Relaxed structures from a DFT study of an N vacancy near the interface of Al2O3 on GaN(0001)

They can include metastable forms and reference structures, such as a clean host or a free molecule. Learned potentials proposed many of the starting structures, and made any amorphous part.

A periodic cell (Al52Ga75H4N74O79, charge -3), relaxed in r2SCAN:
284
Lattice="11.4785 0 0 -0.4415 11.47 0 -0.3313 -0.3754 23.6772" pbc="T T T"
N 7.849 5.514 0.022
N 8.738 2.478 0.106
N 2.51 4.037 0.094
N 10.958 4.817 0.137
N 6.935 8.57 0.136
N 6.526 0.183 0.227
N 0.325 1.724 0.176
N 4.723 6.287 0.179
N 1.661 7.092 0.227
N 10.006 7.851 0.24
N 3.882 9.372 0.195
N 9.142 10.909 0.266
Ga 5.149 1.5 0.679
Ga 2.147 2.217 0.716
Ga 7.348 3.756 0.684
Ga 2.527 10.647 0.745
Ga 10.472 3.042 0.792
Ga 4.303 4.485 0.771
Ga 9.565 6.028 0.806
Ga 6.539 6.766 0.783
Ga 0.306 8.402 0.762
Ga 5.643 9.839 0.847
Ga 10.953 11.373 0.784
Ga 8.287 0.752 0.856
Ga 1.221 5.295 0.858
Ga 3.437 7.584 0.867
Ga 8.661 9.102 0.874
N 0.253 8.448 2.642
N 11.368 -0.036 2.716
N 5.179 1.455 2.656
N 2.109 2.227 2.672
N 10.504 3.022 2.734
N 7.392 3.746 2.669
N 4.309 4.498 2.715
N 9.607 6.037 2.744
N 6.513 6.798 2.731
N 2.53 10.638 2.697
N 8.272 0.716 2.776
N 1.239 5.346 2.795
N 3.37 7.561 2.797
N 8.678 9.123 2.787
N 5.612 9.858 2.775
Ga 5.641 3.223 3.346
Ga 6.492 0.187 3.38
Ga 3.426 0.946 3.351
Ga 0.349 1.735 3.37
Ga 8.732 2.509 3.384
Ga 2.543 4.009 3.385
Ga 10.969 4.802 3.436
Ga 7.84 5.515 3.372
Ga 4.735 6.286 3.383
Ga 10.026 7.841 3.362
Ga 6.931 8.579 3.417
Ga 3.829 9.338 3.421
Ga 0.766 10.164 3.37
Ga 9.166 10.906 3.393
Ga 1.519 7.213 3.554
N 6.516 0.142 5.326
N 3.447 0.89 5.306
N 0.358 1.7 5.324
N 8.78 2.476 5.336
N 5.686 3.187 5.303
N 2.601 3.906 5.321
N 7.893 5.503 5.32
N 4.824 6.236 5.318
N 10.029 7.819 5.309
N 0.774 10.151 5.311
N 9.182 10.885 5.338
N 11.071 4.808 5.385
N 6.964 8.578 5.355
N 3.818 9.228 5.365
Ga 0.438 8.244 5.72
Ga 4.353 4.459 5.934
Ga 11.388 -0.08 5.986
Ga 8.291 0.681 5.96
Ga 5.199 1.417 5.955
Ga 2.126 2.164 5.976
Ga 10.563 3.01 5.987
Ga 7.439 3.729 5.96
Ga 9.67 6.026 5.96
Ga 6.56 6.778 5.955
Ga 3.302 7.314 6.018
Ga 8.748 9.095 5.97
Ga 5.592 9.814 5.967
Ga 2.549 10.571 5.964
Ga 1.471 5.372 6.061
N 0.401 8.26 7.816
N -0.059 -0.118 7.947
N 8.306 0.654 7.92
N 5.192 1.429 7.91
N 2.119 2.167 7.946
N 7.435 3.724 7.918
N 4.339 4.482 7.893
N 9.633 5.999 7.92
N 6.567 6.793 7.908
N 8.787 9.076 7.926
N 5.651 9.863 7.921
N 2.555 10.602 7.923
N 10.535 2.93 7.955
N 3.47 7.554 7.986
N 1.237 5.205 8.069
Ga 8.758 2.433 8.541
Ga 5.657 3.21 8.515
Ga 4.798 6.272 8.509
Ga 10.122 7.772 8.525
Ga 7 8.596 8.513
Ga 3.884 9.34 8.545
Ga 0.808 10.028 8.549
Ga 6.529 0.181 8.555
Ga 3.438 0.898 8.582
Ga 0.37 1.647 8.626
Ga 2.599 3.938 8.571
Ga 10.926 4.723 8.59
Ga 7.873 5.515 8.557
Ga 1.7 7.025 8.573
Ga 9.21 10.865 8.568
N 4.804 6.294 10.441
N 6.505 0.233 10.516
N 8.754 2.43 10.492
N 5.653 3.232 10.453
N 2.631 3.943 10.544
N 7.834 5.517 10.532
N 10.098 7.738 10.514
N 7.007 8.647 10.456
N 3.873 9.363 10.502
N 9.232 10.87 10.522
N 3.418 0.901 10.551
N 0.363 1.614 10.638
N 10.882 4.721 10.584
N 1.711 7.01 10.586
N 0.816 9.991 10.551
Ga 1.24 5.19 10.99
Ga 10.49 2.906 11.142
Ga 7.414 3.703 11.052
Ga 4.397 4.536 11.086
Ga 6.531 6.853 11.069
Ga 3.503 7.568 11.079
Ga 8.8 9.087 11.062
Ga 5.65 9.907 11.059
Ga 8.299 0.646 11.176
Ga 5.16 1.501 11.177
Ga 2.139 2.186 11.208
Ga 0.357 8.219 11.243
Ga 2.546 10.59 11.197
Ga 9.557 6.008 11.264
Ga -0.49 11.247 11.271
H 8.329 0.589 12.713
O 1.114 5.004 12.844
O 6.58 7.375 12.843
O 7.322 3.361 12.89
O 4.784 4.773 12.944
O 3.883 7.506 12.899
O 9.081 8.955 12.912
O 5.358 9.992 12.888
O 4.795 1.929 12.965
O 1.841 2.424 13.06
O 10.404 2.98 13.105
O 9.026 6.133 13.147
O -0.237 10.689 13.086
O 2.565 10.839 13.105
O 0.223 7.848 13.181
Al 8.14 7.674 13.648
Al 5.61 3.307 13.748
Al 0.522 3.564 13.781
Al 5.295 8.375 13.8
Al 8.739 2.902 13.883
Al 4.025 6.066 13.921
Al 0.836 6.363 13.923
Al 4.181 10.885 13.928
Al 10.574 9.195 14.049
Al 1.131 11.145 14.288
Al 2.85 2.4 14.53
O 8.638 1.335 14.759
O -0.298 5.245 14.834
O 2.42 6.199 14.768
Al 9.334 5.741 14.912
O 6.965 8.619 14.854
O 5.52 0.464 15.024
O 4.116 3.591 15.014
O 4.25 9.415 14.974
O 0.404 0.795 15.142
O 5.076 6.854 15.073
O 9.643 7.631 15.112
O 6.636 2.979 15.245
O 8.968 4.018 15.189
O 0.715 9.649 15.241
O 9.436 10.245 15.206
Al 10.136 0.501 15.346
O 3.025 0.761 15.254
O 1.358 3.152 15.367
Al 7.009 1.177 15.593
O 7.519 5.939 15.669
Al 7.958 9.64 15.937
Al 6.495 7.321 16.125
Al 7.455 4.221 16.297
Al 4.479 0.846 16.509
Al 2.406 6.49 16.513
Al 0.619 1.96 16.614
Al -0.175 5.054 16.63
O 7.244 11.09 16.555
Al 4.343 3.964 16.736
Al 4.058 9.159 16.661
O 10.32 1.415 16.832
O 2.567 8.22 16.845
O 0.744 6.462 16.944
Al 0.972 9.135 16.893
O 9.719 5.833 16.959
Al 9.617 7.618 17.016
O 7.965 8.277 17.084
O 6.138 1.437 17.213
O 3.814 2.376 17.311
O 5.322 8.063 17.345
O 5.92 4.522 17.383
O 3.233 5.223 17.412
O 10.766 8.909 17.436
O -0.058 3.53 17.494
O 3.967 10.754 17.457
O 8.505 3.821 17.773
Al 9.587 2.473 18.007
Al 7.151 0.373 18.076
O 1.478 1.375 18.087
O 1.553 9.877 18.47
O 8.496 1.209 18.739
Al 9.055 5.367 18.692
Al 3.334 2.349 19.013
O 9.687 7.241 18.998
Al 5.058 7.688 19.06
Al 10.245 9.303 19.124
Al 1.515 -0.004 19.198
Al 5.891 4.658 19.215
O 5.895 10.813 19.25
O 2.125 3.688 19.315
O 8.652 10.136 19.31
O -0.649 11.019 19.311
Al 0.305 3.482 19.386
O 10.717 4.979 19.403
Al 2.924 5.329 19.374
O 4.64 6.023 19.404
O 3.735 8.825 19.396
Al 4.079 10.665 19.358
O 10.567 2.202 19.502
O 1.681 6.655 19.465
O 3.396 0.622 19.584
Al 1.939 8.46 19.644
Al 9.849 0.513 19.67
O 4.812 3.292 19.682
O 7.536 5.219 19.7
Al -0.194 6.675 19.799
O 6.483 8.108 19.924
Al 7.098 9.697 19.859
O 0.114 8.508 20.057
O 1.574 -0.253 21.106
O 6.736 2.129 21.327
O 0.532 3.66 21.298
O 3.042 5.14 21.293
O 3.96 10.629 21.313
O 9.299 0.641 21.392
O 3.378 2.309 21.523
O 5.792 4.804 21.518
O 10.763 6.328 21.529
O 2.03 8.68 21.453
Al 5.238 2.965 21.584
O 8.97 3.879 21.574
O 7.227 9.771 21.621
Al 3.151 0.476 21.682
Al 7.594 5.148 21.667
O 7.993 6.938 21.695
O 4.803 7.657 21.722
O 9.998 9.28 21.678
Al 0.463 9.624 21.745
Al 8.347 2.157 21.904
Al 2.219 3.666 21.899
Al 6.607 8.083 21.892
Al 10.608 4.541 21.951
Al 4.457 5.914 22.007
Al 3.645 9.018 22.031
Al 9.601 7.54 22.106
Al 8.747 10.495 22.137
H -0.027 1.34 22.831
H 6.231 -0.231 22.884
H 1.359 6.71 22.885
N 3.082 0.532 23.635
N 5.248 2.885 23.63
N 0.446 9.761 23.657

A periodic cell (Al52Ga75H4N74O79, charge -2, net moment 1 μB), relaxed in r2SCAN:
284
Lattice="11.4785 0 0 -0.4415 11.47 0 -0.3313 -0.3754 23.6772" pbc="T T T"
N 7.894 5.499 0.019
N 0.818 10.083 0.04
N 8.77 2.467 0.108
N 2.54 4.022 0.09
N 10.992 4.795 0.141
N 4.795 6.258 0.117
N 6.996 8.562 0.135
N 3.943 9.405 0.147
N 6.57 0.194 0.219
N 0.361 1.688 0.206
N 1.724 7.071 0.225
N 10.087 7.836 0.296
N 9.185 10.895 0.285
Ga 5.178 1.494 0.68
Ga 2.176 2.213 0.732
Ga 7.376 3.744 0.679
Ga 4.332 4.48 0.749
Ga 3.538 7.593 0.742
Ga 2.566 10.638 0.748
Ga 10.504 3.015 0.79
Ga 1.259 5.278 0.85
Ga 9.602 6.008 0.816
Ga 6.586 6.755 0.76
Ga 5.704 9.846 0.813
Ga 10.998 11.333 0.823
Ga 8.329 0.742 0.859
Ga 0.393 8.344 0.872
Ga 8.718 9.085 0.893
N 3.576 7.614 2.625
N 5.191 1.451 2.663
N 2.12 2.232 2.696
N 10.522 2.979 2.732
N 7.402 3.731 2.672
N 4.312 4.501 2.704
N 6.577 6.792 2.71
N 5.699 9.884 2.739
N 2.548 10.635 2.704
N 8.312 0.701 2.779
N 1.257 5.331 2.786
N 9.629 6.013 2.754
N 0.416 8.294 2.804
N 8.758 9.089 2.807
N 10.981 11.361 2.762
Ga 5.636 3.227 3.34
Ga 4.801 6.288 3.327
Ga 3.913 9.386 3.337
Ga 6.526 0.204 3.373
Ga 3.43 0.949 3.356
Ga 0.365 1.693 3.381
Ga 8.739 2.494 3.384
Ga 2.541 4.024 3.407
Ga 10.972 4.766 3.411
Ga 7.859 5.499 3.369
Ga 10.099 7.793 3.41
Ga 6.981 8.575 3.401
Ga 0.817 10.072 3.446
Ga 9.196 10.883 3.413
Ga 1.884 7.11 3.528
N 6.504 0.191 5.32
N 3.379 0.954 5.314
N 0.33 1.653 5.337
N 8.704 2.457 5.338
N 5.596 3.225 5.299
N 10.863 4.7 5.347
N 7.806 5.501 5.318
N 4.766 6.287 5.279
N 9.997 7.782 5.346
N 6.949 8.591 5.342
N 3.88 9.406 5.285
N 2.446 4.089 5.366
N 0.769 9.967 5.388
N 9.171 10.872 5.359
Ga 3.294 7.557 5.689
Ga 5.152 1.444 5.949
Ga 4.26 4.525 5.921
Ga 6.5 6.801 5.946
Ga 8.27 0.671 5.974
Ga 2.064 2.254 5.981
Ga 10.48 2.93 5.989
Ga 7.365 3.727 5.958
Ga 9.561 5.998 5.973
Ga 8.728 9.081 5.98
Ga 5.619 9.872 5.955
Ga 2.511 10.608 5.963
Ga -0.522 11.314 6.001
Ga 1.047 5.473 6.071
Ga 0.339 8.037 6.072
N 3.337 7.552 7.772
N 8.251 0.653 7.934
N 5.141 1.444 7.902
N 2.063 2.188 7.947
N 7.372 3.727 7.918
N 4.277 4.503 7.874
N 9.558 6.005 7.937
N 6.495 6.812 7.895
N 8.722 9.08 7.937
N 5.591 9.874 7.909
N 2.494 10.62 7.92
N -0.111 -0.109 7.959
N 10.472 2.934 7.957
N 0.284 8.313 8.035
N 1.161 5.222 8.065
Ga 4.694 6.316 8.433
Ga 5.59 3.228 8.511
Ga 2.534 3.966 8.546
Ga 6.934 8.612 8.514
Ga 3.808 9.32 8.483
Ga 6.465 0.194 8.567
Ga 3.39 0.915 8.572
Ga 0.311 1.657 8.621
Ga 8.696 2.436 8.552
Ga 10.85 4.727 8.61
Ga 7.79 5.522 8.561
Ga 1.631 7.041 8.579
Ga 10.011 7.774 8.612
Ga 0.753 10.075 8.617
Ga 9.159 10.866 8.585
N 4.732 6.327 10.38
N 6.431 0.254 10.532
N 3.366 0.91 10.542
N 8.701 2.439 10.499
N 5.591 3.242 10.454
N 2.577 3.961 10.518
N 7.766 5.527 10.535
N 6.946 8.666 10.454
N 3.813 9.353 10.45
N 9.176 10.878 10.54
N 0.302 1.621 10.624
N 10.827 4.731 10.594
N 1.665 7.018 10.585
N 10.019 7.739 10.571
N 0.766 10.014 10.592
Ga 1.191 5.2 10.995
Ga 7.357 3.71 11.051
Ga 4.342 4.568 11.057
Ga 6.459 6.869 11.055
Ga 3.448 7.579 11.09
Ga 8.73 9.103 11.1
Ga 5.577 9.916 11.053
Ga 8.235 0.656 11.188
Ga 5.08 1.528 11.2
Ga 2.08 2.197 11.167
Ga 10.442 2.913 11.152
Ga 0.303 8.226 11.246
Ga 2.507 10.591 11.19
Ga 9.49 6.008 11.288
Ga -0.546 11.26 11.298
H 8.259 0.594 12.724
O 1.11 5 12.845
O 6.543 7.386 12.831
O 7.296 3.352 12.886
O 4.786 4.815 12.9
O 3.852 7.506 12.899
O 9.036 8.959 12.937
O 5.282 9.992 12.879
O 4.649 2.028 13.007
O 1.819 2.402 13.011
O 10.398 2.984 13.104
O -0.282 10.688 13.102
O 2.534 10.818 13.084
O 8.993 6.128 13.159
O 0.196 7.838 13.173
Al 8.099 7.664 13.654
Al 5.606 3.364 13.756
Al 0.547 3.539 13.78
Al 5.263 8.383 13.802
Al 8.731 2.909 13.888
Al 4.01 6.063 13.926
Al 0.828 6.361 13.926
Al 4.124 10.889 13.967
Al 10.546 9.177 14.067
Al 1.115 11.12 14.276
Al 2.974 2.371 14.384
O 8.664 1.339 14.757
O -0.295 5.247 14.843
O 2.409 6.207 14.771
Al 9.336 5.748 14.924
O 6.949 8.619 14.857
O 5.563 0.468 14.986
O 4.134 3.664 14.991
O 4.234 9.418 14.992
O 5.064 6.859 15.072
O 9.647 7.635 15.117
O 3.105 0.73 15.182
O 0.439 0.776 15.155
O 6.644 2.985 15.239
O 8.965 4.027 15.186
O 0.721 9.622 15.233
O 9.444 10.247 15.22
O 1.432 3.119 15.319
Al 10.165 0.502 15.353
Al 7.037 1.177 15.583
O 7.515 5.946 15.665
Al 7.961 9.637 15.935
Al 6.488 7.321 16.128
Al 7.462 4.224 16.302
Al 4.52 0.849 16.487
Al 2.413 6.498 16.516
Al 0.676 1.982 16.592
Al -0.164 5.079 16.637
O 7.261 11.092 16.552
Al 4.352 3.982 16.724
Al 4.068 9.161 16.682
O 10.361 1.444 16.819
O 0.745 6.499 16.943
O 2.585 8.22 16.863
Al 0.98 9.116 16.89
O 9.721 5.838 16.958
Al 9.622 7.626 17.03
O 7.968 8.28 17.086
O 6.165 1.439 17.201
O 3.84 2.378 17.268
O 5.932 4.528 17.389
O 3.245 5.235 17.419
O 5.329 8.059 17.358
O 10.774 8.92 17.438
O 0.008 3.552 17.477
O 3.994 10.767 17.459
O 8.525 3.819 17.771
Al 9.601 2.466 18.002
Al 7.172 0.374 18.071
O 1.53 1.39 18.087
O 1.57 9.871 18.47
O 8.525 1.198 18.737
Al 9.077 5.367 18.691
Al 3.322 2.333 18.957
O 9.711 7.238 18.999
Al 5.089 7.689 19.078
Al 10.286 9.315 19.126
Al 1.551 -0.004 19.2
Al 5.912 4.642 19.225
O 5.928 10.81 19.249
O 2.149 3.685 19.315
O 8.697 10.137 19.337
O -0.611 11.033 19.312
Al 0.332 3.486 19.371
O 10.74 4.979 19.401
Al 2.943 5.327 19.371
O 4.665 6.022 19.431
O 3.766 8.834 19.417
Al 4.11 10.679 19.359
O 10.592 2.208 19.488
O 1.702 6.655 19.466
O 3.404 0.621 19.584
Al 1.96 8.461 19.644
Al 9.882 0.517 19.674
O 4.822 3.269 19.668
O 7.565 5.219 19.7
Al -0.174 6.675 19.803
O 6.53 8.105 19.926
Al 7.135 9.701 19.863
O 0.135 8.507 20.069
O 1.598 -0.268 21.136
O 6.764 2.1 21.328
O 0.561 3.646 21.296
O 3.068 5.13 21.286
O 3.998 10.653 21.304
O 9.343 0.637 21.404
O 3.413 2.298 21.548
O 5.841 4.773 21.487
O 10.804 6.316 21.542
O 2.065 8.674 21.456
Al 5.263 2.939 21.564
O 9.003 3.864 21.573
O 7.269 9.771 21.628
Al 3.174 0.475 21.693
Al 7.64 5.138 21.655
O 8.055 6.932 21.716
O 4.855 7.657 21.714
O 10.048 9.27 21.727
Al 0.501 9.603 21.78
Al 8.375 2.144 21.905
Al 2.251 3.654 21.89
Al 10.642 4.524 21.95
Al 4.511 5.9 21.945
Al 6.663 8.079 21.889
Al 3.695 9.031 21.987
Al 8.791 10.488 22.15
Al 9.664 7.53 22.152
H 6.274 -0.197 22.876
H 0.012 1.286 22.861
H 1.345 6.705 22.884
N 5.282 2.873 23.632
N 3.107 0.528 23.653

A periodic cell (Al52Ga75H4N74O79, charge -2, net moment 1 μB), relaxed in r2SCAN:
284
Lattice="11.4785 0 0 -0.4415 11.47 0 -0.3313 -0.3754 23.6772" pbc="T T T"
N 2.544 3.978 0.039
N 7.863 5.493 0.032
N 0.804 10.065 0.039
N 8.738 2.444 0.103
N 10.937 4.766 0.082
N 6.545 0.164 0.231
N 0.341 1.667 0.178
N 4.755 6.254 0.154
N 1.693 7.041 0.214
N 6.976 8.544 0.153
N 3.916 9.36 0.181
N 10.067 7.824 0.296
N 9.162 10.873 0.288
Ga 5.166 1.477 0.683
Ga 2.161 2.183 0.703
Ga 7.361 3.734 0.685
Ga 1.222 5.212 0.745
Ga 10.479 2.992 0.763
Ga 4.311 4.465 0.754
Ga 9.584 5.996 0.808
Ga 6.552 6.743 0.791
Ga 3.478 7.56 0.823
Ga 5.677 9.817 0.839
Ga 2.554 10.617 0.756
Ga 10.979 11.316 0.812
Ga 8.307 0.72 0.862
Ga 0.376 8.321 0.876
Ga 8.702 9.064 0.909
N 1.201 5.162 2.629
N 5.191 1.446 2.664
N 2.117 2.176 2.659
N 10.489 2.938 2.7
N 7.395 3.731 2.674
N 4.304 4.495 2.705
N 9.61 6.013 2.746
N 6.523 6.785 2.743
N 3.441 7.563 2.728
N 2.55 10.618 2.704
N 10.966 11.35 2.743
N 8.293 0.68 2.78
N 0.405 8.282 2.8
N 8.748 9.072 2.825
N 5.665 9.853 2.763
Ga 5.632 3.229 3.342
Ga 2.534 3.966 3.349
Ga 6.51 0.183 3.379
Ga 3.434 0.928 3.352
Ga 0.356 1.682 3.359
Ga 8.723 2.478 3.377
Ga 10.938 4.726 3.361
Ga 7.842 5.508 3.376
Ga 4.731 6.294 3.39
Ga 10.115 7.789 3.433
Ga 6.971 8.565 3.423
Ga 3.872 9.341 3.381
Ga 0.814 10.074 3.428
Ga 9.191 10.873 3.412
Ga 1.699 6.888 3.556
N 6.527 0.217 5.323
N 3.424 0.975 5.306
N 0.338 1.702 5.314
N 8.719 2.475 5.329
N 5.628 3.267 5.299
N 2.516 3.995 5.303
N 10.865 4.713 5.302
N 7.823 5.555 5.324
N 4.662 6.371 5.34
N 3.921 9.456 5.311
N 10.171 7.821 5.375
N 6.999 8.603 5.362
N 0.791 10.148 5.354
N 9.187 10.889 5.357
Ga 1.175 5.448 5.77
Ga 5.183 1.48 5.944
Ga 7.399 3.765 5.947
Ga 4.267 4.556 5.916
Ga 3.169 7.728 5.947
Ga -0.078 -0.081 5.993
Ga 8.292 0.692 5.966
Ga 2.09 2.237 5.967
Ga 10.497 2.966 5.972
Ga 9.626 6.05 5.957
Ga 6.469 6.826 5.953
Ga 8.81 9.078 5.979
Ga 5.661 9.895 5.962
Ga 2.551 10.66 5.968
Ga 0.621 8.259 6.075
N 8.296 0.685 7.925
N 5.176 1.472 7.899
N 2.093 2.219 7.936
N 10.513 2.968 7.941
N 7.41 3.756 7.904
N 4.309 4.53 7.871
N 1.217 5.293 7.93
N 9.603 6.039 7.919
N 6.538 6.831 7.903
N 8.764 9.106 7.936
N 5.638 9.905 7.918
N 2.536 10.655 7.934
N -0.076 -0.07 7.959
N 3.439 7.6 7.953
N 0.329 8.355 8.054
Ga 8.736 2.473 8.534
Ga 5.625 3.259 8.495
Ga 2.548 4.017 8.507
Ga 10.927 4.776 8.541
Ga 7.844 5.547 8.544
Ga 4.758 6.324 8.479
Ga 6.977 8.632 8.508
Ga 3.863 9.383 8.542
Ga 6.512 0.224 8.552
Ga 3.42 0.956 8.576
Ga 0.347 1.694 8.62
Ga 1.675 7.074 8.57
Ga 10.064 7.804 8.594
Ga 0.793 10.115 8.632
Ga 9.198 10.893 8.577
N 5.629 3.271 10.433
N 4.784 6.331 10.421
N 6.488 0.268 10.508
N 3.399 0.947 10.545
N 8.735 2.47 10.481
N 2.6 3.99 10.499
N 10.871 4.76 10.547
N 7.813 5.546 10.52
N 6.989 8.681 10.452
N 3.856 9.401 10.499
N 9.217 10.903 10.535
N 0.343 1.655 10.632
N 1.699 7.043 10.59
N 10.059 7.764 10.565
N 0.807 10.051 10.609
Ga 7.388 3.737 11.044
Ga 1.221 5.23 10.984
Ga 10.472 2.951 11.123
Ga 4.369 4.573 11.059
Ga 6.511 6.882 11.058
Ga 3.489 7.603 11.075
Ga 8.772 9.124 11.092
Ga 5.636 9.939 11.053
Ga 8.28 0.688 11.17
Ga 5.146 1.539 11.163
Ga 2.121 2.236 11.192
Ga 0.34 8.255 11.238
Ga 2.542 10.637 11.214
Ga -0.07 -0.176 11.301
Ga 9.534 6.027 11.264
H 8.313 0.648 12.706
O 1.091 5.032 12.829
O 6.585 7.387 12.835
O 7.31 3.39 12.879
O 4.753 4.78 12.925
O 3.886 7.524 12.89
O 9.067 8.984 12.934
O 5.361 10.004 12.882
O 4.805 1.935 12.951
O 1.835 2.461 13.049
O 10.388 3.007 13.081
O 9.026 6.138 13.143
O -0.255 10.726 13.108
O 2.567 10.861 13.115
O 0.218 7.875 13.178
Al 5.597 3.319 13.74
Al 8.143 7.68 13.653
Al 0.503 3.594 13.775
Al 5.303 8.383 13.796
Al 8.724 2.907 13.873
Al 4.018 6.081 13.909
Al 0.827 6.386 13.919
Al 4.187 10.889 13.926
Al 10.57 9.216 14.06
Al 1.131 11.164 14.307
Al 2.827 2.42 14.535
O 8.634 1.337 14.752
O -0.301 5.249 14.822
O 2.415 6.208 14.755
Al 9.332 5.739 14.911
O 6.966 8.617 14.858
O 5.509 0.474 15.023
O 4.111 3.595 15.012
O 4.258 9.419 14.969
O 5.077 6.855 15.064
O 9.643 7.628 15.112
O 0.397 0.81 15.155
O 6.634 2.982 15.234
O 8.969 4.016 15.183
O 0.718 9.659 15.246
O 9.441 10.249 15.226
O 3.008 0.781 15.259
Al 10.13 0.508 15.354
O 1.338 3.17 15.362
Al 7.004 1.179 15.591
O 7.522 5.937 15.666
Al 7.96 9.636 15.945
Al 6.497 7.316 16.123
Al 7.457 4.218 16.293
Al 4.472 0.848 16.509
Al 2.411 6.489 16.504
Al 0.611 1.966 16.625
Al -0.165 5.048 16.619
O 7.238 11.089 16.551
Al 4.345 3.961 16.736
Al 4.066 9.153 16.656
O 10.306 1.429 16.837
O 2.575 8.217 16.838
O 0.747 6.464 16.928
Al 0.979 9.128 16.895
O 9.727 5.82 16.96
Al 9.623 7.609 17.02
O 7.97 8.271 17.088
O 6.137 1.437 17.213
O 3.811 2.375 17.316
O 5.326 8.054 17.347
O 5.923 4.521 17.38
O 3.234 5.222 17.411
O 10.775 8.899 17.439
O -0.034 3.539 17.505
O 3.97 10.748 17.453
O 8.5 3.812 17.775
Al 9.559 2.453 18.027
Al 7.14 0.361 18.075
O 1.465 1.368 18.098
O 1.559 9.859 18.48
Al 9.064 5.357 18.693
O 8.487 1.181 18.758
Al 3.359 2.335 19.026
O 9.702 7.223 18.998
Al 5.075 7.676 19.064
Al 10.265 9.29 19.128
Al 1.524 -0.018 19.206
Al 5.906 4.646 19.212
O 5.901 10.786 19.246
O 2.145 3.67 19.333
O 8.672 10.115 19.335
O -0.636 11.006 19.325
Al 0.316 3.454 19.375
O 10.71 4.952 19.44
Al 2.93 5.322 19.368
O 4.652 6.01 19.412
O 3.744 8.805 19.407
Al 4.083 10.645 19.354
O 10.559 2.187 19.503
O 1.68 6.639 19.462
O 3.391 0.597 19.578
Al 9.855 0.49 19.679
O 4.84 3.271 19.681
O 7.546 5.221 19.701
Al 1.943 8.444 19.653
Al -0.192 6.659 19.811
O 6.504 8.088 19.932
Al 7.11 9.683 19.868
O 0.12 8.492 20.076
O 1.584 -0.285 21.136
O 6.731 2.06 21.332
O 0.541 3.618 21.287
O 3.058 5.123 21.283
O 3.977 10.613 21.308
O 9.317 0.614 21.409
O 3.408 2.272 21.503
O 5.817 4.771 21.515
O 10.781 6.307 21.543
O 2.048 8.65 21.465
Al 5.257 2.933 21.579
O 8.952 3.842 21.554
O 7.244 9.754 21.633
Al 3.167 0.445 21.689
Al 7.611 5.132 21.668
O 8.034 6.921 21.723
O 4.835 7.638 21.73
O 10.027 9.256 21.727
Al 2.242 3.631 21.85
Al 0.483 9.586 21.782
Al 8.342 2.119 21.902
Al 10.6 4.503 21.895
Al 6.64 8.063 21.903
Al 4.483 5.889 21.984
Al 3.671 8.999 22.018
Al 9.643 7.519 22.156
Al 8.767 10.468 22.156
H -0.009 1.263 22.835
H 6.25 -0.236 22.888
H 1.353 6.725 22.873
N 3.102 0.502 23.641
N 5.264 2.859 23.637
